Relaxed point defects in SnBr2F2 (C2/c)

Each is one defect in a periodic cell, named by the atoms that it adds and removes. Nearby atoms may have rearranged, and its site needn't be the most stable one. Unless it was free, the lattice is the bulk crystal's, which may come from another functional.

One F vacancy (Br20F19Sn10, charge -1), loosely relaxed in r2SCAN+rVV10:
49
Lattice="1.3643 3.9873 9.0612 -9.7193 3.9873 3.9672 -5.57 -7.9746 8.6856" pbc="T T T"
Sn -2.101 -2.861 3.279
Br -4.591 1.409 3.806
Br -8.147 2.638 4.605
Sn -3.405 2.885 5.379
Br -5.691 -1.316 5.875
F -10.037 0.537 6.344
F -5.208 3.512 6.299
F -3.133 -3.454 6.727
Br -2.633 1.348 7.154
Sn -4.95 -2.869 7.617
Br -7.21 1.429 8.042
F -6.76 -3.36 8.377
F -11.434 -0.527 8.526
F -6.604 4.569 8.488
F -4.574 -4.454 8.891
Br -10.896 2.618 8.948
F -4.469 3.453 8.877
Br -4.072 -1.384 9.388
Sn -6.26 2.898 9.752
Sn -6.411 -5.013 9.954
Br -8.662 6.593 10.248
Br -8.723 -1.335 10.316
F -8.41 -4.779 10.595
Br -1.681 2.613 10.639
F -8.046 3.482 10.659
F -5.889 4.561 11.045
Br -12.305 -2.612 11.157
Br -5.181 -6.615 11.453
Br -5.379 1.414 11.486
Sn -7.423 -3.005 11.677
Sn -7.674 5.146 11.943
Br -10.039 1.423 12.406
F -9.21 -3.438 12.816
Br -2.918 -2.68 12.786
F -9.448 4.532 12.854
F -7.177 -4.755 13.235
F -2.521 0.503 13.211
F -7.279 3.477 13.208
Br -6.534 -1.544 13.53
Sn -9.052 2.863 14.116
Br -11.288 -1.341 14.552
F -10.831 3.453 15.027
F -3.926 -0.531 15.344
F -8.588 -3.464 15.399
Br -8.055 1.384 15.778
Sn -10.372 -2.843 16.255
Br -5.706 -2.576 17.201
Br -9.409 -1.417 17.984
Sn -11.851 2.852 18.494

One Br vacancy (Br19F20Sn10, charge +1), loosely relaxed in r2SCAN+rVV10:
49
Lattice="1.3643 3.9873 9.0612 -9.7193 3.9873 3.9672 -5.57 -7.9746 8.6856" pbc="T T T"
Br -4.468 1.438 3.558
Br -7.971 2.48 4.678
Sn -3.572 2.759 5.395
Br -5.758 -1.245 5.714
F -5.185 -4.432 6.34
F -5.328 3.387 6.305
F -3.014 -3.342 6.655
Br -2.621 1.264 7.069
Sn -4.771 -2.641 7.424
Br -7.357 1.382 8.1
F -6.71 -3.304 8.235
F -11.38 -0.46 8.493
F -6.688 4.529 8.514
Br -6.502 -6.968 8.744
Br -10.919 2.767 8.723
F -4.503 -4.271 8.863
F -4.566 3.374 8.856
Br -4.109 -1.231 9.303
Sn -6.347 -4.754 9.555
Sn -6.358 2.85 9.784
Br -8.271 -1.305 10.361
Br -8.675 6.727 10.439
F -8.067 -4.4 10.541
Br -1.871 2.474 10.519
F -8.12 3.533 10.664
F -5.919 4.523 11.039
F -5.809 -3.682 11.162
Br -12.168 -2.493 11.157
Br -5.451 1.371 11.509
Sn -7.667 5.108 12
Sn -7.624 -2.866 12.11
Sn -0.76 1.14 12.245
Br -10.121 1.405 12.361
Br -2.952 -2.663 12.833
F -9.44 -3.446 12.852
F -9.465 4.522 12.861
F -7.332 -4.668 13.133
F -2.505 0.516 13.21
F -7.32 3.394 13.196
Br -6.496 -1.594 13.873
Sn -9.112 2.817 14.091
Br -11.482 -1.445 14.61
F -10.87 3.408 15.023
F -8.705 -3.568 15.347
F -8.701 4.495 15.349
Br -8.167 1.327 15.782
Sn -10.469 -2.932 16.274
Br -9.344 -1.5 17.912
Sn -11.762 2.883 18.456

One Br vacancy (Br19F20Sn10, charge -1), loosely relaxed in r2SCAN+rVV10:
49
Lattice="1.3643 3.9873 9.0612 -9.7193 3.9873 3.9672 -5.57 -7.9746 8.6856" pbc="T T T"
Sn -2.081 -2.8 3.232
Br -4.474 1.392 3.722
Br -8.119 2.657 4.557
Sn -3.477 2.891 5.39
Br -5.854 -1.472 5.994
F -5.281 3.428 6.321
F -3.111 -3.411 6.615
Br -2.598 1.383 7.114
Sn -4.89 -2.972 7.704
Br -7.163 1.344 8.071
F -11.424 -0.472 8.451
F -6.687 4.475 8.513
F -6.565 -3.618 8.622
F -4.275 -4.568 8.773
Br -10.803 2.672 8.887
F -4.497 3.464 8.877
Br -3.885 -1.362 9.278
Sn -6.255 2.835 9.783
Sn -6.108 -5.465 9.967
Br -8.573 -1.319 10.22
Br -8.61 6.558 10.173
Br -1.496 2.725 10.563
F -8.038 3.423 10.683
F -8.039 -4.48 10.758
Br -12.156 -2.593 10.98
F -5.888 4.528 11.046
F -5.791 -3.29 11.224
Br -5.274 1.407 11.5
Sn -7.605 -2.849 11.891
Sn -7.674 5.131 11.917
Br -9.977 1.358 12.432
Br -3.102 -2.518 12.74
F -9.428 -3.432 12.85
F -9.443 4.517 12.81
F -2.504 0.598 13.15
F -7.27 3.485 13.214
F -7.25 -4.536 13.26
Br -6.913 -1.321 13.689
Sn -9.047 2.87 14.119
Br -11.661 -1.5 14.598
F -10.831 3.513 14.971
F -8.719 -3.432 15.383
F -3.896 -0.586 15.364
F -8.651 4.548 15.364
Br -8.123 1.42 15.847
Sn -10.497 -2.869 16.262
Br -5.981 -2.664 17.046
Br -9.578 -1.347 17.927
Sn -11.846 2.903 18.425

One Sn vacancy (Br20F20Sn9, charge -4), loosely relaxed in r2SCAN+rVV10:
49
Lattice="1.3643 3.9873 9.0612 -9.7193 3.9873 3.9672 -5.57 -7.9746 8.6856" pbc="T T T"
Sn -2.189 -2.75 3.234
Br -4.776 1.465 3.762
Br -8.57 3.081 4.821
Sn -3.534 2.923 5.314
Br -5.679 -1.449 6.015
F -5.291 3.51 6.323
F -10.028 0.502 6.367
Br -9.031 4.903 6.603
F -3.181 -3.459 6.655
Br -2.707 1.336 6.998
Sn -4.974 -3.039 7.85
Br -7.034 1.386 8.109
F -11.556 -0.543 8.446
F -6.791 -3.3 8.465
F -6.548 4.546 8.55
F -4.248 -4.526 8.849
F -4.388 3.464 8.838
Br -10.747 2.466 9.092
Br -3.835 -1.321 9.277
Sn -6.143 2.894 9.829
Br -8.732 6.4 10.022
Br -8.655 -1.256 10.206
Br -1.176 3.048 10.423
F -8.369 -4.481 10.726
F -7.889 3.415 10.736
Br -12.233 -2.636 11.012
F -5.695 4.507 11.018
F -5.781 -3.309 11.123
Br -5.095 1.417 11.49
Sn -7.604 -2.98 11.678
Sn -7.59 5.271 11.987
Br -9.873 1.313 12.445
Br -3.164 -2.621 12.825
F -9.429 4.457 12.809
F -9.467 -3.396 12.857
F -7.313 -4.633 13.15
F -2.68 0.48 13.215
F -7.221 3.422 13.335
Br -6.933 -1.445 13.556
Sn -9.019 2.886 14.138
Sn -2.224 -1.088 14.503
Br -11.343 -1.307 14.613
F -10.838 3.396 14.912
F -8.67 -3.458 15.343
F -3.989 -0.658 15.452
Br -8.105 1.36 15.837
Sn -10.393 -2.83 16.272
Br -6.223 -3.037 17.31
Br -9.464 -1.348 17.972

One Sn vacancy (Br20F20Sn9, charge -3, atomic moments summing to 0.7 μB), loosely relaxed in r2SCAN+rVV10:
49
Lattice="1.3643 3.9873 9.0612 -9.7193 3.9873 3.9672 -5.57 -7.9746 8.6856" pbc="T T T"
Sn -2.079 -2.926 3.313
Br -4.754 1.488 3.757
Br -8.481 2.761 4.582
Sn -3.504 2.934 5.309
Br -5.572 -1.41 5.971
F -5.256 3.51 6.342
F -10.007 0.492 6.353
F -3.124 -3.465 6.615
Br -2.703 1.313 6.988
Sn -4.966 -2.993 7.845
Br -7.04 1.371 8.058
F -6.793 -3.178 8.448
F -11.485 -0.631 8.486
F -6.576 4.532 8.515
F -4.204 -4.487 8.794
F -4.409 3.483 8.892
Br -10.73 2.461 8.996
Br -3.821 -1.279 9.272
Sn -6.177 2.886 9.777
Br -8.762 6.378 10.061
Br -8.636 -1.176 10.257
Br -1.498 2.634 10.677
F -7.977 3.364 10.687
F -8.438 -4.405 10.755
Br -5.515 -6.788 11.011
Br -12.209 -2.695 11.037
F -5.875 4.576 11.029
F -5.779 -3.26 11.103
Br -5.227 1.454 11.519
Sn -7.592 -2.942 11.692
Sn -7.715 5.137 11.909
Br -9.941 1.293 12.471
Br -3.176 -2.581 12.837
F -9.469 4.415 12.816
F -9.442 -3.342 12.93
F -7.289 -4.602 13.169
F -2.526 0.501 13.162
F -7.25 3.482 13.238
Br -6.908 -1.434 13.586
Sn -9.002 2.82 14.138
Br -11.495 -1.358 14.649
Sn -2.214 -1.134 14.576
F -10.794 3.407 15.008
F -8.624 -3.49 15.415
F -3.979 -0.578 15.401
Br -7.952 1.409 15.822
Sn -10.375 -2.818 16.261
Br -5.595 -2.713 17.599
Br -9.333 -1.4 17.949

One interstitial F atom (Br20F21Sn10, charge +1), loosely relaxed in r2SCAN+rVV10:
51
Lattice="1.3643 3.9873 9.0612 -9.7193 3.9873 3.9672 -5.57 -7.9746 8.6856" pbc="T T T"
Sn -2.198 -2.621 3.202
Br -4.468 1.311 3.754
Br -8.021 2.597 4.548
Br -1.39 -1.146 4.961
Sn -3.464 2.782 5.414
Br -6.093 -1.601 5.806
F -5.264 3.328 6.331
F -3.125 -3.365 6.729
Br -2.452 1.402 7.153
Sn -5.015 -2.909 7.566
Br -7.45 1.392 8.056
F -6.778 -3.557 8.427
F -11.329 -0.236 8.531
F -6.695 4.465 8.498
F -4.571 -4.554 8.791
F -4.579 3.301 8.865
Br -4.14 -1.352 9.224
Sn -13.002 -0.999 9.427
Sn -6.346 -5.193 9.741
Sn -6.386 2.779 9.762
Br -8.648 -1.376 10.299
F -8.111 -4.564 10.648
Br -1.87 2.758 10.558
F -8.12 3.502 10.686
F -5.936 -3.501 10.954
Br -12.32 -2.693 11.023
F -5.891 4.428 11.039
Br -5.35 -6.639 11.435
Br -5.534 1.263 11.478
Sn -7.67 -2.912 11.933
Sn -7.631 5.192 11.862
Br -10.155 1.5 12.402
F -9.478 4.718 12.75
F -9.443 -3.514 12.845
F -3.643 -3.003 12.757
F -2.537 0.421 13.15
F -7.275 -4.596 13.168
F -7.405 3.483 13.259
Br -6.608 -1.503 13.628
Sn -9.248 3.076 14.016
Br -11.457 -1.577 14.541
F -10.987 3.716 14.919
F -3.793 -0.662 15.246
F -8.79 4.66 15.335
F -8.681 -3.519 15.37
Br -8.802 1.433 15.903
Sn -10.469 -2.999 16.28
Br -11.552 1.197 16.423
Br -5.84 -2.692 17.061
Br -9.452 -1.569 17.976
Br -14.029 -1.286 18.807

One interstitial F atom (Br20F21Sn10, charge -1), loosely relaxed in r2SCAN+rVV10:
51
Lattice="1.3643 3.9873 9.0612 -9.7193 3.9873 3.9672 -5.57 -7.9746 8.6856" pbc="T T T"
Br -4.483 1.272 3.781
Br -8.101 2.747 4.558
Sn -3.531 2.747 5.483
Br -6.085 -1.432 5.84
F -5.29 3.386 6.384
F -9.707 0.63 6.484
F -3.27 -3.309 6.687
Sn -11.486 1.071 7.179
Br -2.617 1.273 7.209
Sn -5.091 -2.84 7.564
Br -7.246 1.37 8.203
F -6.818 -3.573 8.487
F -11.323 -0.517 8.638
F -6.631 4.481 8.578
F -4.568 -4.459 8.855
F -4.465 3.414 8.915
Br -10.868 2.632 8.992
Br -4.53 -1.238 9.326
Sn -6.296 -5.183 9.768
Sn -6.231 2.815 9.893
Br -8.72 -1.488 10.323
Br -8.672 6.488 10.302
Br -1.364 2.595 10.576
F -8.074 -4.652 10.712
F -8 3.415 10.752
F -5.94 -3.527 11.048
Br -12.375 -2.504 11.115
F -5.875 4.534 11.108
Br -5.277 -6.606 11.477
Br -4.945 1.482 11.48
Sn -7.711 -2.961 11.983
Sn -7.659 5.083 12.057
F -7.948 1.334 12.517
Br -3.018 -2.53 12.742
Br -11.009 1.45 12.699
F -9.414 4.262 12.788
F -9.487 -3.57 12.887
F -2.337 0.587 13.126
F -7.328 -4.65 13.245
F -7.182 3.585 13.375
Br -6.683 -1.533 13.677
Sn -8.989 2.411 13.776
Br -11.311 -1.419 14.644
F -10.5 3.42 15.054
F -3.965 -0.524 15.326
F -8.671 -3.554 15.418
Br -8.231 1.299 15.829
Sn -10.43 -2.922 16.351
Br -5.789 -2.693 17.099
Br -9.444 -1.444 18.042
Sn -11.83 2.981 18.413

One interstitial Br atom (Br21F20Sn10, charge +1), loosely relaxed in r2SCAN+rVV10:
51
Lattice="1.3643 3.9873 9.0612 -9.7193 3.9873 3.9672 -5.57 -7.9746 8.6856" pbc="T T T"
Br -4.359 1.469 3.669
Br -0.38 0.228 3.836
Br -8.003 2.584 4.661
Sn -3.398 2.927 5.376
Br -5.762 -1.322 5.692
F -5.156 3.561 6.302
F -3.117 -3.533 6.532
Br -2.444 1.423 7.054
Sn -4.844 -2.76 7.418
Br -7.248 1.535 8.006
F -6.639 -3.341 8.354
F -11.56 -0.696 8.396
F -6.527 4.684 8.453
F -4.441 -4.363 8.763
F -4.411 3.514 8.839
Br -3.819 -1.303 9.108
Br -11.161 2.321 9.068
Sn -6.21 -4.861 9.707
Sn -6.223 2.965 9.704
Br -8.73 -1.391 10.128
Br -8.574 6.735 10.344
Br -1.719 2.535 10.615
F -8.001 3.578 10.615
F -7.972 -4.447 10.656
F -5.905 -3.175 10.912
F -5.822 4.601 11.012
Br -12.393 -2.693 11.102
Br -5.344 1.397 11.354
Sn -7.694 -2.698 11.913
Sn -7.588 5.175 11.948
Sn -0.886 0.891 12.186
Br -9.817 1.331 12.259
Br -3.224 -2.699 12.716
F -9.421 -3.382 12.814
F -9.373 4.507 12.824
F -7.207 -4.392 13.126
F -2.647 0.359 13.095
F -7.188 3.474 13.171
Br -6.756 -1.219 13.611
Sn -8.958 2.804 14.012
Br -11.048 -1.2 14.537
F -10.836 3.279 14.847
F -8.519 -3.415 15.349
F -3.975 -0.525 15.345
Br -14.335 -1.953 15.365
F -8.743 4.473 15.389
Br -8.038 1.41 15.782
Sn -10.271 -2.771 16.265
Br -5.609 -2.742 17.427
Br -9.273 -1.352 17.987
Sn -11.981 2.709 18.421

One interstitial Br atom (Br21F20Sn10, charge -1), loosely relaxed in r2SCAN+rVV10:
51
Lattice="1.3643 3.9873 9.0612 -9.7193 3.9873 3.9672 -5.57 -7.9746 8.6856" pbc="T T T"
Br -0.394 1.144 2.698
Sn -2.075 -2.71 3.275
Br -4.454 1.157 3.745
Br -7.979 2.791 4.484
Sn -3.544 2.664 5.459
Br -5.698 -1.468 5.919
F -5.315 3.448 6.244
F -5.098 -4.641 6.294
F -10.005 0.806 6.293
F -3.037 -3.446 6.795
Br -2.71 1.145 7.214
Sn -4.896 -2.992 7.654
Br -7.206 1.39 8.089
F -6.771 -3.426 8.426
F -11.245 -0.331 8.535
F -6.619 4.541 8.485
F -4.456 3.523 8.788
F -4.733 -4.697 8.87
Br -10.892 2.719 8.998
Sn -12.958 -1.108 9.431
Br -3.989 -1.586 9.451
Sn -6.18 2.961 9.703
Sn -6.623 -5.107 9.762
Br -8.385 -1.227 10.419
Br -1.768 2.622 10.583
F -8.293 -4.376 10.688
F -7.962 3.576 10.658
F -6.04 -3.607 11.022
F -5.785 4.624 11.016
Br -11.951 -2.492 11.177
Br -5.341 1.469 11.47
Sn -7.554 5.274 11.851
Sn -7.726 -2.801 12.212
Br -10.046 1.722 12.386
F -9.546 -3.755 12.795
F -9.331 4.751 12.818
F -7.18 3.649 13.192
F -7.346 -4.608 13.304
F -2.418 0.529 13.256
Br -5.739 -1.783 13.353
Br -9.063 -1.22 14.129
Sn -8.96 3.093 14.097
Br -12.399 -1.633 14.853
F -10.747 3.596 15.04
F -8.645 -3.763 15.459
Br -7.913 1.732 15.84
Sn -10.45 -2.728 15.997
Br -12.141 1.29 16.719
Br -6.169 -2.468 16.992
Br -9.625 -1.326 17.862
Br -14.146 -1.257 18.842

One interstitial Sn atom (Br20F20Sn11, charge +4), loosely relaxed in r2SCAN+rVV10:
51
Lattice="1.3643 3.9873 9.0612 -9.7193 3.9873 3.9672 -5.57 -7.9746 8.6856" pbc="T T T"
Br -4.482 1.088 3.663
Br -7.925 2.675 4.621
Sn -3.571 2.842 5.498
Br -5.661 -1.423 5.874
F -9.887 0.501 6.285
Br 0.873 2.702 6.439
F -5.367 3.452 6.371
F -3.041 -3.634 6.677
Br -2.8 1.207 7.09
Sn -11.664 1.101 7.189
Sn -4.781 -2.866 7.636
Br -7.1 1.148 8.002
F -6.573 -3.397 8.532
F -11.445 -0.657 8.516
F -6.649 4.516 8.523
F -4.447 -4.583 8.838
F -4.424 3.687 8.916
Br -10.746 2.454 8.99
Br -3.708 -1.475 9.321
Sn -6.213 2.702 9.596
Sn -6.243 -5.135 9.734
Br -8.979 -1.541 10.256
Br -1.376 2.631 10.557
F -7.807 3.532 10.611
F -8.016 -4.495 10.681
F -5.811 -3.427 11.006
F -5.896 5.316 11.098
Sn -11.617 -5.037 11.438
Br -12.443 -2.583 11.363
Br -5.307 -6.547 11.491
Br -5.051 1.845 11.527
Sn -7.543 -2.75 11.792
Sn -7.853 5.116 11.935
Br -9.75 1.335 12.368
F -10.055 -3.981 12.66
Br -3.059 -2.794 12.889
F -9.498 4.428 12.867
F -2.463 0.555 13.081
F -7.56 -4.388 13.175
F -7.205 3.622 13.175
Br -6.762 -1.32 13.587
Sn -8.929 2.766 14.156
Sn -2.224 -1.056 14.332
Br -11.104 -1.154 14.635
F -10.693 3.368 15.063
F -8.757 -3.424 15.349
F -3.9 -0.544 15.372
Br -7.787 1.407 15.824
Sn -10.512 -2.824 16.272
Br -5.986 -2.492 17.093
Br -9.411 -1.02 18.011

One interstitial Sn atom (Br20F20Sn11, charge +2), loosely relaxed in r2SCAN+rVV10:
51
Lattice="1.3643 3.9873 9.0612 -9.7193 3.9873 3.9672 -5.57 -7.9746 8.6856" pbc="T T T"
Br 0.123 1.209 2.708
Sn -2.113 -2.63 3.365
Br -4.489 1.418 3.705
Br -8.021 2.723 4.507
Sn -3.512 2.769 5.463
Br -5.851 -1.4 5.932
F -10.02 0.754 6.395
F -5.318 3.35 6.362
F -3.049 -3.449 6.738
Br -2.536 1.455 7.262
Sn -4.868 -2.898 7.591
Br -7.27 1.259 8.202
F -6.65 -3.553 8.471
F -11.344 -0.366 8.489
F -6.762 4.372 8.527
F -4.477 -4.643 8.788
F -4.552 3.369 8.944
Br -10.882 2.789 9.048
Br -3.994 -1.451 9.362
Sn -6.249 -5.295 9.627
Sn -6.325 2.751 9.888
F -8.005 -4.564 10.579
Br -8.479 -1.261 10.64
Br -1.694 2.757 10.676
F -8.064 3.488 10.768
F -5.744 -3.659 10.973
Br -12.07 -2.59 11.008
F -5.854 4.509 11.007
Br -5.372 1.361 11.655
Sn -7.589 5.272 11.845
Sn -7.438 -3.128 11.934
Br -10.188 1.731 12.403
Br -2.836 -2.553 12.673
F -9.417 4.766 12.801
F -9.29 -3.441 12.875
F -7.245 -4.742 13.21
F -2.482 0.617 13.274
F -7.288 3.613 13.25
Br -6.257 -1.758 13.664
Sn -9.14 -0.589 13.696
Sn -9.074 3.229 14.131
Br -11.78 -1.618 14.608
F -10.832 3.677 15.03
F -3.824 -0.576 15.341
F -8.788 -3.417 15.351
Br -8.191 1.466 15.686
Sn -10.578 -3.027 16.353
Br -5.967 -2.7 17.016
Br -9.623 -1.317 17.804
Sn -11.733 2.9 18.425
Br -14.092 -1.331 18.75

One interstitial Sn atom (Br20F20Sn11, charge +3, atomic moments summing to 0.8 μB), loosely relaxed in r2SCAN+rVV10:
51
Lattice="1.3643 3.9873 9.0612 -9.7193 3.9873 3.9672 -5.57 -7.9746 8.6856" pbc="T T T"
Br -4.314 1.056 3.898
Br -7.989 2.699 4.578
Sn -3.346 2.796 5.573
Br -5.838 -1.379 5.935
F -9.933 0.54 6.294
F -5.221 3.349 6.32
F -3.133 -3.446 6.679
Sn -11.699 1.16 7.212
Br -2.555 1.296 7.278
Sn -4.894 -2.84 7.664
Br -7.07 1.186 8.08
F -6.675 -3.453 8.533
F -11.453 -0.541 8.518
F -6.634 4.483 8.497
F -4.504 -4.538 8.875
F -4.414 3.65 8.879
Br -10.754 2.557 8.983
Br -3.886 -1.411 9.376
Sn -6.291 -5.173 9.748
Sn -6.174 2.757 9.658
Br -8.929 -1.632 10.218
Br -8.632 6.683 10.258
Br -1.424 2.682 10.568
F -7.834 3.505 10.633
F -8.096 -4.664 10.709
F -5.951 -3.511 11.034
F -5.826 5.077 11.095
Sn -11.518 -5.119 11.307
Br -12.439 -2.442 11.252
Br -5.361 -6.662 11.454
Br -5.028 1.842 11.567
Sn -7.729 -2.923 11.887
Sn -7.785 5.138 11.919
Br -9.861 1.365 12.387
F -9.557 -3.79 12.781
Br -3.076 -2.625 12.828
F -9.479 4.504 12.831
F -2.484 0.64 13.127
F -7.276 -4.555 13.249
F -7.237 3.599 13.189
Br -6.899 -1.368 13.552
Sn -8.989 2.837 14.13
Sn -2.223 -0.995 14.389
Br -11.438 -1.38 14.532
F -10.742 3.448 15.046
F -8.683 -3.408 15.36
F -3.948 -0.48 15.378
Br -7.862 1.432 15.772
Sn -10.511 -2.874 16.175
Br -5.907 -2.563 17.054
Br -9.431 -1.07 17.685

F in place of one Sn atom (Br20F21Sn9, charge -3), loosely relaxed in r2SCAN+rVV10:
50
Lattice="1.3643 3.9873 9.0612 -9.7193 3.9873 3.9672 -5.57 -7.9746 8.6856" pbc="T T T"
Sn -2.145 -2.899 3.328
Br -4.94 1.59 3.893
Br -8.726 3.446 5.058
Sn -3.543 2.961 5.378
Br -5.605 -1.444 6.067
F -10.036 0.645 6.422
F -5.241 3.633 6.427
F -3.168 -3.57 6.674
Br -9.117 5.011 6.823
Br -2.722 1.321 7.018
Sn -5.012 -3.079 7.884
Br -7.108 1.568 8.149
F -6.845 -3.263 8.493
F -11.543 -0.617 8.494
F -6.429 4.713 8.627
F -4.356 -4.654 8.803
F -4.352 3.47 8.925
Br -10.903 2.482 9.068
Br -3.774 -1.442 9.303
Br -8.788 6.375 9.708
Sn -6.139 3.003 9.892
Br -8.693 -1.249 10.255
F -8.416 -4.468 10.797
Br -1.643 2.702 10.754
F -7.886 3.605 10.772
Br -12.294 -2.812 10.952
F -5.813 -3.339 11.148
F -5.632 4.586 11.072
Br -5.313 1.403 11.561
Sn -7.628 -2.951 11.718
Sn -7.549 5.479 11.99
Br -9.808 1.444 12.414
Br -3.246 -2.529 12.772
F -9.452 -3.335 12.948
F -9.406 4.605 12.869
F -7.333 -4.631 13.182
F -2.582 0.513 13.184
F -7.146 3.691 13.391
Br -6.946 -1.386 13.547
Sn -8.924 3.009 14.093
Sn -2.271 -1.161 14.555
Br -11.206 -1.184 14.771
F -10.774 3.49 14.989
F -8.546 -3.485 15.428
F -4.041 -0.636 15.406
Br -8.004 1.522 15.817
Br -5.439 -3.763 16.16
Sn -10.227 -2.759 16.374
F -5.923 -2.564 17.505
Br -8.945 -1.461 17.983

F in place of one Sn atom (Br20F21Sn9, charge -2, atomic moments summing to 0.8 μB), loosely relaxed in r2SCAN+rVV10:
50
Lattice="1.3643 3.9873 9.0612 -9.7193 3.9873 3.9672 -5.57 -7.9746 8.6856" pbc="T T T"
Sn -2.076 -2.764 3.229
Br -5.033 1.53 3.861
Br -8.916 3.623 5.06
Sn -3.67 2.834 5.438
Br -5.633 -1.382 6.06
F -9.99 0.671 6.332
F -5.198 -4.535 6.352
F -5.39 3.528 6.405
F -3.04 -3.28 6.618
Br -2.839 1.239 7.112
Sn -4.874 -2.936 7.864
Br -7.275 1.443 8.166
F -11.338 -0.339 8.525
F -6.642 -3.302 8.578
F -6.638 4.573 8.596
F -4.046 -4.46 8.737
Br -10.856 2.865 8.748
F -4.517 3.388 8.902
Br -3.857 -1.315 9.456
Sn -13.109 -0.977 9.499
Sn -6.273 2.878 9.882
Br -8.732 6.49 9.922
Br -8.311 -1.318 10.399
Br -1.727 2.65 10.575
Br -5.457 -6.319 10.719
F -8.404 -4.618 10.776
F -7.983 3.567 10.79
Br -11.958 -2.513 11.032
F -5.722 4.492 11.038
F -5.752 -3.852 11.391
Br -5.412 1.353 11.588
Sn -7.558 -3.213 11.815
Sn -7.508 5.29 12.099
Br -9.862 1.336 12.498
Br -2.893 -2.53 12.901
F -9.41 4.487 12.889
F -9.413 -3.442 12.961
F -2.464 0.606 13.162
F -7.416 -4.867 13.266
F -7.161 3.513 13.4
Br -6.724 -1.687 13.666
Sn -8.967 2.904 14.154
Br -11.432 -1.34 14.727
F -10.75 3.497 15.054
F -8.704 -3.572 15.466
Br -8.028 1.494 15.927
Br -5.374 -3.528 16.127
Sn -10.424 -2.848 16.368
F -5.92 -2.171 17.272
Br -9.201 -1.505 17.995

Br in place of one Sn atom (Br21F20Sn9, charge +1, atomic moments summing to 1.5 μB), loosely relaxed in r2SCAN+rVV10:
50
Lattice="1.3643 3.9873 9.0612 -9.7193 3.9873 3.9672 -5.57 -7.9746 8.6856" pbc="T T T"
Br -0.758 0.649 2.89
Br -4.522 1.407 3.829
Br -7.923 2.596 4.667
Sn -3.502 2.95 5.455
Br -5.658 -1.291 5.974
F -5.268 3.507 6.406
F -3.118 -3.283 6.52
Br -2.525 1.409 7.116
Sn -4.897 -2.942 7.713
Br -7.262 1.446 8.143
F -6.66 -3.459 8.356
F -11.424 -0.357 8.428
F -6.632 4.602 8.587
F -4.037 -4.325 8.761
Br -10.937 2.754 8.813
F -4.478 3.492 8.913
Br -4.077 -1.093 9.242
Br -6.227 -5.804 9.72
Sn -6.24 2.929 9.807
Br -8.506 -1.243 10.223
Br -8.557 6.68 10.271
Br -1.881 2.562 10.479
F -8.026 3.577 10.703
F -8.451 -4.441 10.769
Br -12.034 -2.499 10.972
F -5.835 4.603 11.093
F -5.868 -3.548 11.16
Br -5.356 1.485 11.58
Sn -7.634 -3.018 11.807
Sn -7.583 5.146 12.028
Sn -0.839 1.158 12.181
Br -9.98 1.385 12.414
Br -3.039 -2.529 12.764
F -9.391 4.567 12.836
F -9.421 -3.352 12.963
F -2.57 0.577 13.098
F -7.274 -4.557 13.271
F -7.235 3.481 13.261
Br -6.864 -1.293 13.468
Sn -9.031 2.863 14.121
Br -11.589 -1.394 14.668
F -10.85 3.445 14.944
F -8.732 4.624 15.335
F -3.881 -0.55 15.355
F -8.647 -3.415 15.456
Br -8.011 1.509 15.882
Sn -10.424 -2.774 16.32
Br -4.868 -3.302 16.931
Br -9.299 -1.392 17.985
Sn -11.82 2.967 18.447

Br in place of one Sn atom (Br21F20Sn9, charge -1), loosely relaxed in r2SCAN+rVV10:
50
Lattice="1.3643 3.9873 9.0612 -9.7193 3.9873 3.9672 -5.57 -7.9746 8.6856" pbc="T T T"
Br -0.765 0.712 2.838
Br -4.616 1.485 3.757
Br -8.04 2.573 4.607
Sn -3.534 2.956 5.399
Br -5.652 -1.366 5.922
F -5.138 -4.546 6.336
F -5.303 3.538 6.372
F -3.016 -3.248 6.488
Br -2.717 1.341 7.071
Sn -4.801 -2.847 7.729
Br -7.289 1.505 8.007
F -6.546 -3.48 8.371
F -11.364 -0.394 8.424
F -6.661 4.61 8.558
F -3.916 -4.3 8.683
Br -10.951 2.717 8.774
F -4.527 3.484 8.918
Br -3.985 -1.171 9.378
Sn -13.077 -1.056 9.493
Br -6.247 -5.707 9.701
Sn -6.311 2.897 9.761
Br -8.246 -1.159 10.226
Br -8.74 6.596 10.234
Br -1.929 2.467 10.476
F -8.105 3.541 10.642
F -8.495 -4.314 10.863
Br -11.805 -2.429 11.078
F -5.928 4.583 11.055
F -5.855 -3.652 11.203
Br -5.49 1.444 11.534
Sn -7.565 -2.912 11.848
Sn -7.692 5.132 11.967
Sn -0.85 1.098 12.194
Br -9.992 1.334 12.378
F -9.477 4.503 12.801
F -9.391 -3.264 13.042
F -2.548 0.467 13.11
F -7.3 3.468 13.199
F -7.295 -4.596 13.277
Br -6.646 -1.487 13.683
Sn -9.065 2.811 14.09
Br -11.589 -1.369 14.682
F -10.86 3.373 14.956
F -8.758 4.587 15.288
F -8.662 -3.469 15.511
Br -8.024 1.473 15.827
Sn -10.433 -2.785 16.312
Br -4.991 -3.199 16.926
Br -12.563 1.306 16.914
Br -9.331 -1.392 17.991
